Relaxed structures from a DFT study of WCl5 adsorbed on 4H-SiC(0001), with one OH on each top Si atom

They can include metastable forms and reference structures, such as a clean host or a free molecule. Learned potentials proposed many of the starting structures, and made any amorphous part.

A slab (C48Cl5H24O12Si48W, net moment 1 μB), relaxed in r2SCAN+rVV10 with the first 36 atoms held:
138
Lattice="10.6518 0 0 -5.3259 9.2248 0 0 0 32" pbc="T T F"
H 0 0 5
H 5.326 0 5
H 2.663 1.538 5
H 7.989 1.538 5
H 0 3.075 5
H 5.326 3.075 5
H -2.663 4.613 5
H 2.663 4.613 5
H 0 6.15 5
H 5.326 6.15 5
H -2.663 7.688 5
H 2.663 7.688 5
C 0 0 6.098
C 5.326 0 6.098
C 2.663 1.537 6.098
C 7.989 1.537 6.098
C 0 3.075 6.098
C 5.326 3.075 6.098
C -2.663 4.612 6.098
C 2.663 4.612 6.098
C 0 6.15 6.098
C 5.326 6.15 6.098
C -2.663 7.687 6.098
C 2.663 7.687 6.098
Si 3.551 0 6.729
Si 8.877 0 6.729
Si 0.888 1.537 6.729
Si 6.213 1.537 6.729
Si -1.775 3.075 6.729
Si 3.551 3.075 6.729
Si 0.888 4.612 6.729
Si 6.213 4.612 6.729
Si -1.775 6.15 6.729
Si 3.551 6.15 6.729
Si -4.438 7.687 6.729
Si 0.888 7.687 6.729
C 3.551 0.001 8.617
C 8.877 0.001 8.617
C 0.888 1.536 8.617
C 6.214 1.536 8.617
C -1.775 3.076 8.617
C 3.551 3.076 8.617
C 0.888 4.611 8.617
C 6.214 4.611 8.617
C -1.775 6.151 8.617
C 3.551 6.151 8.617
C -4.438 7.686 8.617
C 0.888 7.686 8.617
Si 2.663 1.539 9.246
Si 7.989 1.539 9.246
Si 0 3.073 9.246
Si 5.326 3.073 9.246
Si -2.663 4.614 9.247
Si 2.663 4.614 9.246
Si 0 6.148 9.246
Si 5.326 6.148 9.246
Si -2.663 7.689 9.246
Si 2.663 7.689 9.246
Si -5.326 9.223 9.246
Si 0 9.223 9.245
C 2.663 1.542 11.129
C 7.989 1.542 11.13
C 0 3.07 11.129
C 5.326 3.071 11.13
C -2.663 4.617 11.13
C 2.664 4.617 11.129
C 0 6.145 11.13
C 5.327 6.146 11.13
C -2.663 7.692 11.129
C 2.664 7.691 11.129
C 0 9.22 11.128
C 5.326 9.22 11.13
Si 1.775 0.006 11.764
Si 7.101 0.006 11.763
Si 4.438 1.531 11.763
Si 9.765 1.531 11.764
Si 1.776 3.081 11.764
Si 7.101 3.082 11.766
Si -0.887 4.605 11.765
Si 4.439 4.606 11.764
Si -3.55 6.156 11.765
Si 1.776 6.156 11.763
Si -0.888 7.681 11.763
Si 4.439 7.681 11.765
C 1.781 0.017 13.657
C 7.106 0.016 13.653
C 4.444 1.52 13.654
C 9.77 1.52 13.654
C 1.781 3.092 13.654
C 7.106 3.092 13.66
C -0.881 4.595 13.659
C 4.444 4.596 13.655
C -3.544 6.166 13.657
C 1.782 6.167 13.654
C -0.882 7.672 13.654
C 4.444 7.67 13.658
Si 2.675 1.557 14.264
Si 8.001 1.555 14.262
Si 0.013 3.053 14.267
Si 5.336 3.055 14.265
Si -2.649 4.632 14.269
Si 2.675 4.632 14.264
Si 0.013 6.133 14.259
Si 5.339 6.13 14.266
Si -2.65 7.707 14.265
Si 2.675 7.707 14.266
Si -5.314 9.206 14.266
Si 0.013 9.206 14.264
O 2.783 1.634 15.913
O 8.117 1.614 15.906
O 0.124 2.972 15.913
O 5.418 2.977 15.913
O -2.552 4.721 15.92
O 2.773 4.71 15.913
O 0.111 6.064 15.909
O 5.452 6.051 15.914
O -2.543 7.781 15.914
O 2.774 7.779 15.915
O -5.203 9.138 15.913
O 0.118 9.133 15.913
H 7.321 1.943 16.35
H 1.984 1.996 16.328
H -0.632 2.538 16.34
H 4.615 2.601 16.308
H 1.976 5.089 16.317
H 7.3 5.108 16.313
H -0.702 5.72 16.312
H 4.655 5.692 16.335
H -3.339 8.145 16.333
H 1.98 8.158 16.325
H -0.68 8.769 16.327
H 4.644 8.807 16.342
Cl 6.939 3.203 18.736
Cl -0.049 4.738 18.837
Cl -0.907 1.634 18.913
W -1.758 3.627 19.732
Cl -2.628 5.597 20.563
Cl -1.594 2.823 21.81

A slab (C48Cl5H24O12Si48W, net moment 1 μB), relaxed in r2SCAN+rVV10 with the first 36 atoms held:
138
Lattice="10.6518 0 0 -5.3259 9.2248 0 0 0 32" pbc="T T F"
H 0 0 5
H 5.326 0 5
H 2.663 1.538 5
H 7.989 1.538 5
H 0 3.075 5
H 5.326 3.075 5
H -2.663 4.613 5
H 2.663 4.613 5
H 0 6.15 5
H 5.326 6.15 5
H -2.663 7.688 5
H 2.663 7.688 5
C 0 0 6.098
C 5.326 0 6.098
C 2.663 1.537 6.098
C 7.989 1.537 6.098
C 0 3.075 6.098
C 5.326 3.075 6.098
C -2.663 4.612 6.098
C 2.663 4.612 6.098
C 0 6.15 6.098
C 5.326 6.15 6.098
C -2.663 7.687 6.098
C 2.663 7.687 6.098
Si 3.551 0 6.729
Si 8.877 0 6.729
Si 0.888 1.537 6.729
Si 6.213 1.537 6.729
Si -1.775 3.075 6.729
Si 3.551 3.075 6.729
Si 0.888 4.612 6.729
Si 6.213 4.612 6.729
Si -1.775 6.15 6.729
Si 3.551 6.15 6.729
Si -4.438 7.687 6.729
Si 0.888 7.687 6.729
C 3.551 0.001 8.617
C 8.877 0.001 8.617
C 0.888 1.536 8.617
C 6.213 1.536 8.617
C -1.775 3.076 8.617
C 3.551 3.076 8.617
C 0.888 4.611 8.617
C 6.213 4.611 8.617
C -1.775 6.151 8.617
C 3.551 6.151 8.617
C -4.438 7.686 8.617
C 0.888 7.686 8.617
Si 2.663 1.539 9.246
Si 7.989 1.539 9.246
Si 0 3.073 9.246
Si 5.326 3.073 9.247
Si -2.663 4.613 9.246
Si 2.663 4.614 9.246
Si 0 6.148 9.246
Si 5.326 6.148 9.246
Si -2.663 7.689 9.245
Si 2.663 7.689 9.246
Si -5.326 9.223 9.246
Si 0 9.223 9.246
C 2.663 1.541 11.129
C 7.989 1.542 11.13
C 0 3.07 11.128
C 5.326 3.071 11.13
C -2.662 4.616 11.129
C 2.663 4.617 11.13
C 0 6.145 11.129
C 5.326 6.145 11.129
C -2.662 7.692 11.128
C 2.663 7.692 11.13
C 0 9.22 11.13
C 5.326 9.22 11.129
Si 1.775 0.005 11.763
Si 7.101 0.006 11.766
Si 4.439 1.531 11.765
Si 9.764 1.531 11.764
Si 1.775 3.081 11.763
Si 7.101 3.081 11.765
Si -0.887 4.606 11.763
Si 4.439 4.606 11.766
Si -3.55 6.156 11.761
Si 1.775 6.156 11.765
Si -0.887 7.681 11.764
Si 4.438 7.681 11.764
C 1.78 0.015 13.654
C 7.107 0.017 13.659
C 4.444 1.521 13.657
C 9.77 1.521 13.656
C 1.781 3.091 13.653
C 7.106 3.092 13.658
C -0.881 4.595 13.655
C 4.444 4.597 13.66
C -3.544 6.166 13.65
C 1.781 6.167 13.656
C -0.882 7.671 13.655
C 4.444 7.671 13.655
Si 2.673 1.555 14.259
Si 8.002 1.557 14.267
Si 0.013 3.055 14.264
Si 5.338 3.057 14.268
Si -2.649 4.633 14.261
Si 2.674 4.631 14.268
Si 0.012 6.13 14.265
Si 5.341 6.132 14.263
Si -2.651 7.705 14.263
Si 2.676 7.706 14.265
Si -5.314 9.205 14.266
Si 0.012 9.205 14.267
O 2.759 1.629 15.91
O 8.111 1.635 15.916
O 0.117 2.977 15.914
O 5.428 2.972 15.92
O -2.551 4.717 15.909
O 2.766 4.7 15.914
O 0.114 6.057 15.913
O 5.486 6.076 15.906
O -2.545 7.78 15.912
O 2.79 7.777 15.913
O -5.211 9.136 15.915
O 0.109 9.13 15.916
H 1.949 2 16.297
H 7.313 1.994 16.335
H -0.68 2.603 16.322
H 4.628 2.58 16.306
H 1.976 5.081 16.327
H 7.306 5.11 16.306
H -0.685 5.692 16.324
H -3.351 8.125 16.327
H 1.991 8.124 16.34
H -0.685 8.751 16.324
H 4.643 8.773 16.331
H 4.683 5.83 16.391
Cl 3.371 2.904 18.787
Cl 3.903 6.091 18.846
Cl 6.841 4.793 18.919
W 4.867 4.205 19.79
Cl 5.87 2.367 20.759
Cl 4.451 5.042 21.819

A slab (C48Cl5H24O12Si48W, net moment 1 μB), relaxed in r2SCAN+rVV10 with the first 36 atoms held:
138
Lattice="10.6518 0 0 -5.3259 9.2248 0 0 0 32" pbc="T T F"
H 0 0 5
H 5.326 0 5
H 2.663 1.538 5
H 7.989 1.538 5
H 0 3.075 5
H 5.326 3.075 5
H -2.663 4.613 5
H 2.663 4.613 5
H 0 6.15 5
H 5.326 6.15 5
H -2.663 7.688 5
H 2.663 7.688 5
C 0 0 6.098
C 5.326 0 6.098
C 2.663 1.537 6.098
C 7.989 1.537 6.098
C 0 3.075 6.098
C 5.326 3.075 6.098
C -2.663 4.612 6.098
C 2.663 4.612 6.098
C 0 6.15 6.098
C 5.326 6.15 6.098
C -2.663 7.687 6.098
C 2.663 7.687 6.098
Si 3.551 0 6.729
Si 8.877 0 6.729
Si 0.888 1.537 6.729
Si 6.213 1.537 6.729
Si -1.775 3.075 6.729
Si 3.551 3.075 6.729
Si 0.888 4.612 6.729
Si 6.213 4.612 6.729
Si -1.775 6.15 6.729
Si 3.551 6.15 6.729
Si -4.438 7.687 6.729
Si 0.888 7.687 6.729
C 3.551 0.001 8.617
C 8.877 0.001 8.617
C 0.888 1.536 8.617
C 6.214 1.536 8.617
C -1.775 3.076 8.617
C 3.551 3.076 8.617
C 0.888 4.611 8.617
C 6.214 4.611 8.617
C -1.775 6.151 8.617
C 3.551 6.151 8.617
C -4.438 7.686 8.617
C 0.888 7.686 8.617
Si 2.663 1.539 9.246
Si 7.989 1.539 9.246
Si 0 3.073 9.246
Si 5.326 3.073 9.247
Si -2.663 4.614 9.246
Si 2.663 4.614 9.246
Si 0 6.148 9.246
Si 5.326 6.148 9.246
Si -2.663 7.689 9.246
Si 2.663 7.689 9.246
Si -5.326 9.223 9.246
Si 0 9.223 9.246
C 2.663 1.542 11.13
C 7.989 1.542 11.13
C 0 3.07 11.129
C 5.326 3.07 11.13
C -2.662 4.616 11.129
C 2.663 4.617 11.129
C 0 6.145 11.128
C 5.326 6.145 11.129
C -2.663 7.692 11.129
C 2.663 7.692 11.129
C 0 9.221 11.129
C 5.326 9.22 11.13
Si 1.775 0.006 11.765
Si 7.101 0.007 11.764
Si 4.439 1.531 11.765
Si 9.765 1.531 11.765
Si 1.775 3.082 11.764
Si 7.102 3.082 11.765
Si -0.887 4.606 11.764
Si 4.438 4.606 11.764
Si -3.55 6.155 11.763
Si 1.775 6.156 11.763
Si -0.886 7.681 11.762
Si 4.438 7.681 11.764
C 1.78 0.016 13.66
C 7.106 0.018 13.655
C 4.444 1.52 13.657
C 9.77 1.52 13.657
C 1.781 3.093 13.655
C 7.107 3.092 13.658
C -0.882 4.595 13.656
C 4.444 4.595 13.656
C -3.545 6.166 13.653
C 1.781 6.166 13.654
C -0.88 7.67 13.652
C 4.443 7.67 13.655
Si 2.675 1.558 14.264
Si 8.001 1.558 14.267
Si 0.013 3.055 14.265
Si 5.339 3.056 14.267
Si -2.65 4.633 14.269
Si 2.675 4.633 14.266
Si 0.012 6.13 14.265
Si 5.339 6.13 14.262
Si -2.648 7.704 14.258
Si 2.673 7.707 14.261
Si -5.315 9.204 14.267
Si 0.012 9.205 14.264
O 2.768 1.648 15.914
O 8.106 1.63 15.915
O 0.126 2.977 15.914
O 5.442 2.981 15.915
O -2.534 4.705 15.915
O 2.775 4.711 15.915
O 0.116 6.056 15.913
O 5.454 6.06 15.907
O -2.527 7.771 15.905
O 2.768 7.788 15.91
O -5.23 9.123 15.919
O 0.111 9.125 15.914
H 1.971 2.042 16.305
H 7.314 2.004 16.332
H -0.672 2.622 16.335
H 4.642 2.622 16.328
H 1.975 5.078 16.322
H -0.684 5.696 16.328
H 4.67 5.691 16.34
H -3.34 8.073 16.337
H 1.971 8.168 16.314
H -0.677 8.731 16.319
H 4.604 8.77 16.308
H 7.339 5.082 16.353
Cl 2.239 0.218 18.753
Cl 4.204 7.361 18.761
Cl -3.445 6.242 18.954
W -4.577 8.108 19.73
Cl -0.41 0.717 20.517
Cl -4.267 7.404 21.827

A slab (C48Cl5H24O12Si48W, net moment 1 μB), relaxed in r2SCAN+rVV10 with the first 36 atoms held:
138
Lattice="10.6518 0 0 -5.3259 9.2248 0 0 0 32" pbc="T T F"
H 0 0 5
H 5.326 0 5
H 2.663 1.538 5
H 7.989 1.538 5
H 0 3.075 5
H 5.326 3.075 5
H -2.663 4.613 5
H 2.663 4.613 5
H 0 6.15 5
H 5.326 6.15 5
H -2.663 7.688 5
H 2.663 7.688 5
C 0 0 6.098
C 5.326 0 6.098
C 2.663 1.537 6.098
C 7.989 1.537 6.098
C 0 3.075 6.098
C 5.326 3.075 6.098
C -2.663 4.612 6.098
C 2.663 4.612 6.098
C 0 6.15 6.098
C 5.326 6.15 6.098
C -2.663 7.687 6.098
C 2.663 7.687 6.098
Si 3.551 0 6.729
Si 8.877 0 6.729
Si 0.888 1.537 6.729
Si 6.213 1.537 6.729
Si -1.775 3.075 6.729
Si 3.551 3.075 6.729
Si 0.888 4.612 6.729
Si 6.213 4.612 6.729
Si -1.775 6.15 6.729
Si 3.551 6.15 6.729
Si -4.438 7.687 6.729
Si 0.888 7.687 6.729
C 3.551 0.001 8.617
C 8.877 0.001 8.617
C 0.888 1.536 8.617
C 6.214 1.536 8.617
C -1.775 3.076 8.617
C 3.551 3.076 8.617
C 0.888 4.611 8.617
C 6.213 4.611 8.617
C -1.775 6.151 8.617
C 3.551 6.151 8.617
C -4.438 7.686 8.617
C 0.888 7.686 8.617
Si 2.663 1.539 9.246
Si 7.989 1.539 9.246
Si 0 3.073 9.246
Si 5.326 3.073 9.246
Si -2.663 4.614 9.246
Si 2.663 4.614 9.246
Si 0 6.148 9.246
Si 5.326 6.148 9.246
Si -2.663 7.689 9.246
Si 2.663 7.689 9.246
Si -5.326 9.223 9.246
Si 0 9.223 9.246
C 2.663 1.542 11.129
C 7.989 1.542 11.129
C 0 3.07 11.13
C 5.326 3.07 11.13
C -2.663 4.617 11.129
C 2.663 4.616 11.129
C 0 6.145 11.129
C 5.326 6.145 11.13
C -2.663 7.691 11.129
C 2.663 7.691 11.129
C 0 9.22 11.129
C 5.326 9.22 11.13
Si 1.776 0.006 11.763
Si 7.101 0.006 11.763
Si 4.438 1.531 11.765
Si 9.764 1.531 11.764
Si 1.776 3.081 11.764
Si 7.101 3.081 11.764
Si -0.888 4.606 11.764
Si 4.438 4.606 11.765
Si -3.551 6.157 11.764
Si 1.775 6.155 11.763
Si -0.888 7.681 11.764
Si 4.438 7.681 11.764
C 1.781 0.017 13.653
C 7.106 0.016 13.654
C 4.444 1.52 13.656
C 9.769 1.52 13.657
C 1.781 3.091 13.655
C 7.107 3.091 13.657
C -0.883 4.596 13.655
C 4.444 4.595 13.657
C -3.546 6.168 13.656
C 1.78 6.164 13.654
C -0.883 7.67 13.656
C 4.443 7.67 13.657
Si 2.675 1.556 14.266
Si 8.001 1.555 14.264
Si 0.013 3.056 14.261
Si 5.338 3.054 14.266
Si -2.652 4.633 14.263
Si 2.675 4.631 14.265
Si 0.012 6.13 14.265
Si 5.337 6.13 14.266
Si -2.651 7.708 14.267
Si 2.672 7.704 14.262
Si -5.313 9.204 14.262
Si 0.012 9.205 14.265
O 2.787 1.627 15.913
O 8.094 1.629 15.916
O 0.121 2.986 15.908
O 5.445 2.977 15.915
O -2.56 4.718 15.914
O 2.783 4.706 15.913
O 0.114 6.054 15.913
O 5.44 6.054 15.915
O -2.549 7.785 15.915
O 2.762 7.773 15.91
O -5.191 9.135 15.907
O 0.121 9.13 15.914
H 1.986 1.961 16.346
H 7.286 1.991 16.314
H -0.669 2.612 16.328
H 4.647 2.611 16.329
H 1.981 5.057 16.331
H 7.291 5.099 16.309
H -0.689 5.696 16.323
H 4.643 5.682 16.325
H 1.959 8.139 16.314
H -3.339 8.17 16.326
H -0.68 8.775 16.331
H 4.679 8.777 16.354
Cl -1.795 3.316 18.722
Cl 3.631 8.7 18.803
Cl 0.817 1.448 18.932
W 9.334 1.437 19.821
Cl 7.18 1.368 20.648
Cl -0.487 1.367 21.886

A slab (C48Cl5H24O12Si48W, net moment 1 μB), relaxed in r2SCAN+rVV10 with the first 36 atoms held:
138
Lattice="10.6518 0 0 -5.3259 9.2248 0 0 0 32" pbc="T T F"
H 0 0 5
H 5.326 0 5
H 2.663 1.538 5
H 7.989 1.538 5
H 0 3.075 5
H 5.326 3.075 5
H -2.663 4.613 5
H 2.663 4.613 5
H 0 6.15 5
H 5.326 6.15 5
H -2.663 7.688 5
H 2.663 7.688 5
C 0 0 6.098
C 5.326 0 6.098
C 2.663 1.537 6.098
C 7.989 1.537 6.098
C 0 3.075 6.098
C 5.326 3.075 6.098
C -2.663 4.612 6.098
C 2.663 4.612 6.098
C 0 6.15 6.098
C 5.326 6.15 6.098
C -2.663 7.687 6.098
C 2.663 7.687 6.098
Si 3.551 0 6.729
Si 8.877 0 6.729
Si 0.888 1.537 6.729
Si 6.213 1.537 6.729
Si -1.775 3.075 6.729
Si 3.551 3.075 6.729
Si 0.888 4.612 6.729
Si 6.213 4.612 6.729
Si -1.775 6.15 6.729
Si 3.551 6.15 6.729
Si -4.438 7.687 6.729
Si 0.888 7.687 6.729
C 3.551 0.001 8.617
C 8.877 0.001 8.617
C 0.888 1.536 8.617
C 6.214 1.536 8.617
C -1.775 3.076 8.617
C 3.551 3.076 8.617
C 0.888 4.611 8.617
C 6.214 4.611 8.617
C -1.775 6.151 8.617
C 3.551 6.151 8.617
C -4.438 7.686 8.617
C 0.888 7.686 8.617
Si 2.663 1.539 9.246
Si 7.989 1.539 9.245
Si 0 3.073 9.246
Si 5.326 3.073 9.246
Si -2.663 4.614 9.246
Si 2.663 4.614 9.246
Si 0 6.148 9.246
Si 5.326 6.148 9.246
Si -2.663 7.689 9.246
Si 2.663 7.689 9.246
Si -5.326 9.223 9.246
Si 0 9.223 9.246
C 2.663 1.542 11.129
C 7.989 1.542 11.128
C 0 3.07 11.129
C 5.327 3.071 11.129
C -2.663 4.617 11.129
C 2.663 4.617 11.13
C 0 6.145 11.13
C 5.326 6.145 11.13
C -2.663 7.692 11.13
C 2.663 7.691 11.129
C 0 9.22 11.129
C 5.326 9.22 11.129
Si 1.775 0.006 11.764
Si 7.103 0.006 11.762
Si 4.439 1.532 11.763
Si 9.764 1.531 11.763
Si 1.775 3.081 11.764
Si 7.102 3.081 11.764
Si -0.887 4.605 11.764
Si 4.439 4.606 11.765
Si -3.55 6.156 11.765
Si 1.776 6.156 11.765
Si -0.888 7.681 11.765
Si 4.438 7.68 11.764
C 1.78 0.017 13.655
C 7.109 0.017 13.652
C 4.444 1.521 13.653
C 9.769 1.521 13.655
C 1.781 3.092 13.656
C 7.107 3.092 13.656
C -0.882 4.595 13.655
C 4.444 4.595 13.658
C -3.545 6.167 13.657
C 1.781 6.167 13.657
C -0.883 7.671 13.66
C 4.443 7.669 13.655
Si 2.676 1.557 14.262
Si 8.001 1.557 14.265
Si 0.012 3.054 14.266
Si 5.339 3.054 14.268
Si -2.65 4.632 14.265
Si 2.676 4.631 14.267
Si 0.012 6.129 14.265
Si 5.338 6.129 14.267
Si -2.652 7.707 14.267
Si 2.675 7.707 14.264
Si 0.015 9.208 14.258
Si 5.336 9.205 14.261
O 2.792 1.627 15.907
O 8.105 1.631 15.913
O 0.112 2.976 15.914
O 5.455 2.982 15.914
O -2.537 4.71 15.914
O 2.779 4.706 15.915
O 0.105 6.04 15.915
O 5.443 6.057 15.915
O -2.568 7.789 15.919
O 2.775 7.787 15.914
O -5.221 9.124 15.91
O 0.136 9.142 15.905
H 2.008 1.997 16.34
H 7.305 1.992 16.328
H -0.688 2.609 16.322
H 1.979 5.065 16.328
H 7.316 5.065 16.335
H -0.692 5.646 16.306
H 4.651 5.683 16.332
H -3.386 8.141 16.308
H 1.986 8.181 16.319
H 4.634 8.743 16.314
H -0.677 8.84 16.337
H 4.676 2.606 16.353
Cl 1.539 0.347 18.76
Cl -0.434 7.481 18.753
Cl 4.546 1.458 18.954
W -1.918 8.821 19.73
Cl -3.083 6.992 20.519
Cl 3.718 0.302 21.827
